Relaxed surfaces of MoNiO4 (C2/m)

Miller indices refer to the conventional cell with roughly a = 9.6 Å, b = 8.7 Å, c = 7.7 Å, beta = 114.2°. A slab's termination, or an adsorbate's site, needn't be the most stable one. Unless it was free, the lattice is the bulk crystal's, which may come from another functional.

A (110) slab (8 Mo, 8 Ni and 32 O atoms, net moment 16 μB), relaxed in r2SCAN+rVV10+U:
48
Lattice="6.4895 0 0 -2.3037 7.2805 0 0 0 25.1043" pbc="T T F"
O -0.912 5.487 7.248
O 3.393 7.115 7.237
O 3.077 0.826 7.257
O 0.213 2.128 7.299
O 4.568 3.195 7.313
O 1.707 4.495 7.265
Ni 1.161 0.278 7.485
Ni 3.623 5.047 7.493
Mo 4.692 1.339 7.72
Mo 0.092 3.979 7.725
O 4.736 1.336 9.442
O 0.05 3.965 9.447
O 1.153 0.292 9.456
O 3.619 5.051 9.464
Mo 1.29 0.355 11.176
Mo 3.483 4.997 11.185
Ni 4.806 1.42 11.419
Ni -0.036 3.928 11.424
O 2.91 0.853 11.477
O 1.863 4.501 11.49
O 0.342 1.929 11.602
O 4.421 3.407 11.6
O -0.866 5.767 11.588
O 3.352 6.859 11.593
O 0.927 0.134 13.504
O 5.006 1.612 13.503
O -0.308 3.963 13.511
O 3.91 5.055 13.516
O 2.437 2.688 13.628
O 1.181 6.321 13.615
Ni 0.542 2.122 13.686
Ni 3.08 6.894 13.681
Mo 4.058 3.187 13.928
Mo -0.439 5.825 13.919
O 4.194 3.249 15.649
O -0.575 5.77 15.64
O 0.612 2.205 15.662
O 2.994 6.857 15.657
Mo 0.656 2.202 17.384
Mo 2.952 6.843 17.379
Ni 4.187 3.264 17.619
Ni -0.579 5.775 17.612
O 0.78 0.347 17.791
O 5.135 1.413 17.806
O 2.271 2.716 17.847
O 1.336 6.327 17.839
O -0.35 3.707 17.868
O 3.956 5.335 17.856

A (110) slab (8 Mo, 8 Ni and 32 O atoms, net moment 16 μB), relaxed in r2SCAN+rVV10+U:
48
Lattice="6.4895 0 0 -2.3037 7.2805 0 0 0 26.8967" pbc="T T F"
O 0.421 2.188 7.246
O 3.17 6.903 7.259
Mo 0.702 2.238 8.896
Mo 2.895 6.871 8.909
O 2.363 2.758 9.073
O 1.236 6.348 9.097
Ni 4.22 3.29 9.312
Ni -0.625 5.809 9.325
O 0.869 0.364 9.36
O 5.049 1.456 9.36
O -0.273 3.825 9.383
O 3.86 5.27 9.402
O 0.339 2.017 11.303
O 4.412 3.483 11.313
O -0.883 5.845 11.33
O 3.329 6.936 11.327
O 2.907 0.933 11.427
O 1.837 4.573 11.44
Ni 4.81 1.485 11.478
Ni -0.055 3.987 11.488
Mo 1.276 0.447 11.714
Mo 3.462 5.083 11.718
O 1.114 0.374 13.428
O 3.649 5.132 13.43
O 4.795 1.496 13.469
O -0.045 4.019 13.467
Mo 4.633 1.423 15.183
Mo 0.143 4.067 15.179
Ni 1.099 0.384 15.419
Ni 3.66 5.163 15.409
O 3.001 0.937 15.47
O 1.767 4.577 15.457
O 0.275 2.214 15.57
O 4.488 3.305 15.566
O -0.808 5.667 15.584
O 3.266 7.133 15.594
O 0.859 0.413 17.537
O 5.04 1.505 17.536
O -0.255 3.881 17.495
O 3.878 5.325 17.513
Ni 4.23 3.342 17.571
Ni -0.615 5.86 17.585
O 2.369 2.803 17.8
O 1.242 6.393 17.824
Mo 0.71 2.279 17.988
Mo 2.903 6.912 18.001
O 0.435 2.247 19.638
O 3.184 6.963 19.65

A (22-1) slab (16 Mo, 16 Ni and 64 O atoms, net moment 32 μB), relaxed in r2SCAN+rVV10+U:
96
Lattice="6.4895 0 0 2.4629 14.1193 0 0 0 28.9968" pbc="T T F"
O 4.948 4.603 7.356
O 2.128 4.666 7.645
Ni 6.755 4.715 7.933
O 6.502 6.624 8.247
O 5.403 1.113 8.337
Mo 3.642 5.103 8.443
O 3.679 6.845 8.837
O 6.858 3.573 9.534
O 8.69 12.853 9.538
Mo 6.208 7.564 9.713
O 5.066 9.01 9.709
O 5.971 13.766 9.691
Mo 5.173 0.267 9.769
Ni 4.097 13.395 9.785
O 3.876 4.243 9.937
Ni 3.166 8.457 9.915
O 7.741 8.3 10.044
O 0.791 0.88 10.469
O 2.97 10.383 10.457
Ni 4.875 10.624 10.924
O 6.746 11.157 10.889
O 4.982 1.711 11.046
Mo 0.578 2.686 11.014
O 5.836 6.463 11.009
Mo 8.366 11.515 11.421
O 2.189 2.973 11.537
O 3.979 12.435 11.515
Ni 4.107 3.44 11.718
O 3.259 7.56 11.651
O 8.185 13.363 12.016
O 6.127 3.801 12.182
O 2.853 0.375 12.659
O 4.821 9.792 12.678
O 3.784 5.11 12.821
Ni 5.834 5.683 12.816
Mo 3.693 13.903 12.766
Ni 4.766 0.821 12.907
O 0.291 1.382 13.037
O 1.249 6.254 13.038
O 1.982 10.827 13.01
Mo 2.892 6.769 13.138
O 4.324 2.678 13.7
O 5.109 7.263 13.84
Ni 6.351 3.04 14.136
O 1.756 3.612 14.294
O 2.785 8.277 14.275
Mo 4.982 9.141 14.276
O 3.596 13.095 14.277
Mo 3.389 3.947 14.721
O 5.586 4.812 14.722
O 6.616 9.477 14.703
O 7.238 14.113 14.72
Ni 2.02 10.048 14.861
O 3.263 5.825 15.157
O 4.048 10.411 15.296
Mo 5.479 6.32 15.859
O 6.39 2.261 15.987
O 7.122 6.834 15.959
O 8.08 11.707 15.96
Ni 3.605 12.268 16.09
Ni 2.538 7.405 16.181
O 4.588 7.979 16.175
Mo 7.142 13.305 16.23
O 3.55 3.297 16.319
O 5.518 12.714 16.337
O 2.244 9.288 16.815
O 2.649 13.844 16.98
O 5.113 5.529 17.346
Ni 4.265 9.648 17.279
O 4.393 0.653 17.482
O 6.182 10.115 17.46
Mo 6.495 1.574 17.576
O 2.536 6.626 17.987
Mo 7.793 10.403 17.982
O 3.39 11.377 17.95
O 1.625 1.932 18.107
Ni 3.496 2.465 18.073
O 5.402 2.705 18.54
O 7.581 12.208 18.528
O 7.12 4.789 18.953
Ni 5.206 4.631 19.082
O 4.496 8.846 19.059
Mo 3.198 12.821 19.228
Ni 6.738 13.813 19.212
O 3.306 4.078 19.288
Mo 2.164 5.525 19.284
O 4.863 13.442 19.306
O 6.171 0.235 19.459
O 8.003 9.516 19.463
O 4.693 6.243 20.16
Mo 4.729 7.985 20.554
O 1.869 6.464 20.749
O 2.968 11.975 20.66
Ni 1.616 8.374 21.063
O 6.244 8.423 21.352
O 3.424 8.486 21.641

A (001) slab (8 Mo, 8 Ni and 32 O atoms, net moment 16 μB), relaxed in r2SCAN+rVV10+U with the first 23 atoms held:
48
Lattice="6.4895 0 0 -0.5809 6.4634 0 0 0 29.5613" pbc="T T F"
O 1.803 0.208 11.885
O 5.863 4.649 11.885
O 3.801 2.458 12.004
Ni 1.78 2.107 12.432
Ni 3.969 4.502 12.432
O 1.949 4.151 12.86
O -0.113 1.96 12.979
O 3.946 6.401 12.979
Mo 4.743 1.597 13.392
O 2.598 1.761 14.259
O 4.388 3.718 14.259
Ni 2.357 3.778 14.818
O 4.902 1.451 15.302
O 0.461 3.591 15.365
O 2.373 5.683 15.365
Mo 2.735 0.838 15.916
Mo 5.318 3.665 15.916
O 1.103 0.912 16.468
O 3.151 3.052 16.531
O 5.099 5.283 16.468
Ni 5.696 0.725 17.015
O 3.666 0.785 17.573
O 5.455 2.742 17.573
O 0.349 3.837 7.474
O 2.119 5.773 7.474
Ni 0.156 5.79 7.907
O 0.623 1.255 8.308
O 4.714 5.73 8.308
Mo 0.31 2.852 8.925
Mo 3.096 5.899 8.925
O 3.403 1.041 9.509
O 5.176 2.981 9.509
O 0.866 5.141 9.61
Ni 3.371 2.85 10.125
O 1.391 2.859 10.527
O 3.186 4.822 10.527
Mo 1.003 5.015 11.461
Mo 3.301 2.914 18.471
O 1.661 2.526 18.892
O 3.542 4.583 18.892
O 6.114 0.343 18.988
Ni 4.081 0.047 19.381
Ni 6.227 2.394 19.381
O 4.257 2.041 19.774
O -0.217 4.146 20.167
O 1.759 6.309 20.167
Mo 0.058 5.879 20.281
O -0.567 6.451 21.749

A (110) slab (12 Mo, 12 Ni and 48 O atoms, net moment 24 μB), relaxed in r2SCAN+rVV10+U with the first 28 atoms held:
72
Lattice="6.4895 0 0 -2.3037 7.2805 0 0 0 33.0839" pbc="T T F"
O 1.072 0.349 13.417
O 3.685 5.138 13.42
O 4.836 1.521 13.48
O -0.08 4.012 13.477
Mo 4.617 1.461 15.189
Mo 0.135 4.096 15.185
Ni 1.089 0.377 15.399
O 2.985 0.954 15.419
O 1.769 4.597 15.413
Ni 3.662 5.163 15.396
O 0.295 2.226 15.598
O 4.48 3.314 15.593
O -0.807 5.675 15.608
O 3.244 7.14 15.617
O 0.848 0.425 17.491
O 5.033 1.513 17.486
O -0.22 3.88 17.467
O 3.831 5.345 17.476
O 2.343 2.785 17.665
Ni 4.239 3.363 17.685
Ni -0.638 5.856 17.688
O 1.255 6.422 17.671
Mo 0.711 2.278 17.895
Mo 2.889 6.924 17.899
O 0.491 2.219 19.604
O 3.104 7.007 19.607
O 4.255 3.39 19.667
O -0.661 5.882 19.664
O 0.421 2.179 7.251
O 3.179 6.899 7.266
Mo 0.703 2.235 8.9
Mo 2.894 6.868 8.915
O 2.365 2.754 9.075
O 1.234 6.342 9.095
Ni 4.222 3.284 9.311
Ni -0.626 5.802 9.322
O 0.874 0.361 9.369
O 5.049 1.451 9.362
O -0.271 3.821 9.384
O 3.858 5.263 9.406
O 0.342 2.015 11.299
O 4.412 3.477 11.309
O -0.879 5.842 11.323
O 3.323 6.93 11.317
O 2.911 0.931 11.456
Ni 4.814 1.484 11.487
Ni -0.058 3.983 11.495
O 1.835 4.566 11.462
Mo 1.275 0.44 11.707
Mo 3.464 5.079 11.713
Mo 4.053 3.299 21.376
Mo -0.44 5.941 21.371
Ni 0.513 2.255 21.597
O 2.416 2.808 21.628
O 1.189 6.454 21.622
Ni 3.082 7.037 21.588
O 0.916 0.262 21.775
O 4.986 1.724 21.785
O -0.299 4.089 21.767
O 3.903 5.178 21.761
O 0.279 2.288 23.721
O 4.454 3.379 23.715
O -0.834 5.757 23.678
O 3.295 7.199 23.7
Ni 1.105 0.455 23.773
Ni 3.65 5.218 23.762
O 2.962 0.985 24.009
O 1.789 4.678 23.989
Mo 4.624 1.505 24.184
Mo 0.13 4.152 24.169
O 4.906 1.56 25.833
O -0.155 4.121 25.818
